Relaxed structures: InAs/AlAs0.0625Sb0.9375 on AlAs0.25Sb0.75(001)

Each layer is strained to the substrate's lattice, and an alloy is one quasirandom cell.

Bulk AlAs0.0625Sb0.9375, strained in its (001) plane (AlAs0.0625Sb0.9375), relaxed in r2SCAN+rVV10:
{"group": "P-4m2", "cell": {"a": 8.542, "c": 12.447}, "sites": [["Al", "4j", 0, 0.2377, 0.1176], ["Al", "4j", 0, 0.25, 0.6253], ["Al", "4k", 0.2482, 0.5, 0.3728], ["Al", "4k", 0.2494, 0.5, 0.8749], ["As", "1a", 0, 0, 0], ["Sb", "1b", 0.5, 0.5, 0], ["Sb", "1c", 0.5, 0.5, 0.5], ["Sb", "1d", 0, 0, 0.5], ["Sb", "2g", 0, 0.5, 0.0006], ["Sb", "2g", 0, 0.5, 0.5], ["Sb", "8l", 0.2472, 0.2481, 0.2475]]}

A superlattice of the two layers (24 Al, 26 As, 24 In and 22 Sb atoms), relaxed in r2SCAN:
96
Lattice="8.5418 0 0 0 8.5418 0 0 0 37.0747" pbc="T T T"
In 0.028 4.271 0.727
In 4.243 4.271 0.727
In 0 0 0.772
In 4.271 0 0.772
As 6.406 4.271 2.247
As 2.135 0 2.309
As 6.406 0 2.303
As 2.135 4.271 2.3
In 2.135 2.137 3.842
In 6.406 2.148 3.823
In 2.135 6.405 3.842
In 6.406 6.394 3.823
As 4.276 2.14 5.372
As 8.537 2.14 5.372
As 4.276 6.402 5.372
As 8.537 6.402 5.372
In 4.273 0 6.909
In 8.539 0 6.909
In 4.272 4.271 6.915
In 8.541 4.271 6.915
As 2.135 0 8.451
As 6.406 0 8.451
As 2.135 4.271 8.453
As 6.406 4.271 8.452
In 2.135 2.137 9.995
In 6.406 2.136 9.99
In 2.135 6.405 9.995
In 6.406 6.406 9.99
As 4.275 2.14 11.533
As 8.538 2.14 11.533
As 4.275 6.402 11.533
As 8.538 6.402 11.533
In 4.273 0 13.064
In 8.54 0 13.064
In 4.284 4.271 13.082
In 8.529 4.271 13.082
As 2.135 0 14.593
As 6.406 0 14.604
As 2.135 4.271 14.6
As 6.406 4.271 14.655
In 2.135 2.133 16.129
In 2.135 6.408 16.129
In 6.406 2.108 16.175
In 6.406 6.434 16.175
As 0.024 2.113 17.714
As 4.247 2.113 17.714
As 0.024 6.429 17.714
As 4.247 6.429 17.714
Al 0.012 4.271 18.974
Al 4.259 4.271 18.974
Al 0.099 0 19.065
Al 4.172 0 19.065
As 2.135 0 20.52
Sb 6.406 0 20.524
Sb 2.135 4.271 20.54
Sb 6.406 4.271 20.522
Al 2.135 2.027 21.988
Al 2.135 6.515 21.988
Al 6.406 2.133 22.082
Al 6.406 6.409 22.082
Sb 0.024 2.119 23.608
Sb 4.247 2.119 23.608
Sb 0.024 6.423 23.608
Sb 4.247 6.423 23.608
Al 0 0 25.191
Al 4.271 0 25.191
Al 0.017 4.271 25.168
Al 4.254 4.271 25.168
Sb 2.135 0 26.754
Sb 6.406 0 26.753
Sb 2.135 4.271 26.754
Sb 6.406 4.271 26.751
Al 2.135 2.135 28.316
Al 6.406 2.121 28.336
Al 2.135 6.407 28.316
Al 6.406 6.421 28.336
Sb 0.015 2.113 29.898
Sb 4.256 2.113 29.898
Sb 0.015 6.428 29.898
Sb 4.256 6.428 29.898
Al 0.004 4.271 31.427
Al 4.267 4.271 31.427
Al 0.103 0 31.514
Al 4.168 0 31.514
As 2.135 0 32.973
Sb 6.406 0 32.977
Sb 2.135 4.271 32.991
Sb 6.406 4.271 32.988
Al 2.135 2.024 34.446
Al 2.135 6.518 34.446
Al 6.406 2.128 34.549
Al 6.406 6.414 34.549
Sb 0.029 2.112 36.048
Sb 4.242 2.112 36.048
Sb 0.029 6.43 36.048
Sb 4.242 6.43 36.048
